Relaxed crystal structures

Tb2HgO4 (C2/m), relaxed in r2SCANh:
{"group": "C2/m", "cell": {"a": 13.55, "b": 3.633, "c": 10.053, "beta": 122.26}, "sites": [["Tb", "4i", 0.119, 0, 0.461], ["Tb", "4i", 0.3402, 0, 0.1995], ["Hg", "4i", 0.3858, 0, 0.8377], ["O", "4i", 0.082, 0, 0.6531], ["O", "4i", 0.2673, 0, 0.3866], ["O", "4i", 0.2981, 0, 0.9447], ["O", "4i", 0.4644, 0, 0.719]]}

HgPt3O6 (Cmmm), relaxed in r2SCANh:
{"group": "Cmmm", "cell": {"a": 7.252, "b": 10.321, "c": 3.148}, "sites": [["Hg", "2a", 0, 0, 0], ["Pt", "2b", 0.5, 0, 0], ["Pt", "4f", 0.25, 0.25, 0.5], ["O", "4j", 0, 0.1694, 0.5], ["O", "8p", 0.2024, 0.3688, 0]]}

LiHgPO4 (P-421m), relaxed in r2SCANh:
{"group": "P-42_1m", "cell": {"a": 4.596, "c": 8.063}, "sites": [["Li", "2a", 0, 0, 0], ["Hg", "2c", 0, 0.5, 0.3368], ["P", "2c", 0, 0.5, 0.7622], ["O", "4e", 0.1839, 0.6839, 0.6404], ["O", "4e", 0.3071, 0.8071, 0.1289]]}

LiHgPO4 (Pnma), relaxed in r2SCANh:
{"group": "Pnma", "cell": {"a": 10.902, "b": 6.411, "c": 4.783}, "sites": [["Li", "4a", 0, 0, 0], ["Hg", "4c", 0.2875, 0.25, 0.9382], ["P", "4c", 0.0858, 0.25, 0.3905], ["O", "4c", 0.0863, 0.25, 0.7079], ["O", "4c", 0.4561, 0.25, 0.2382], ["O", "8d", 0.1521, 0.0581, 0.2605]]}
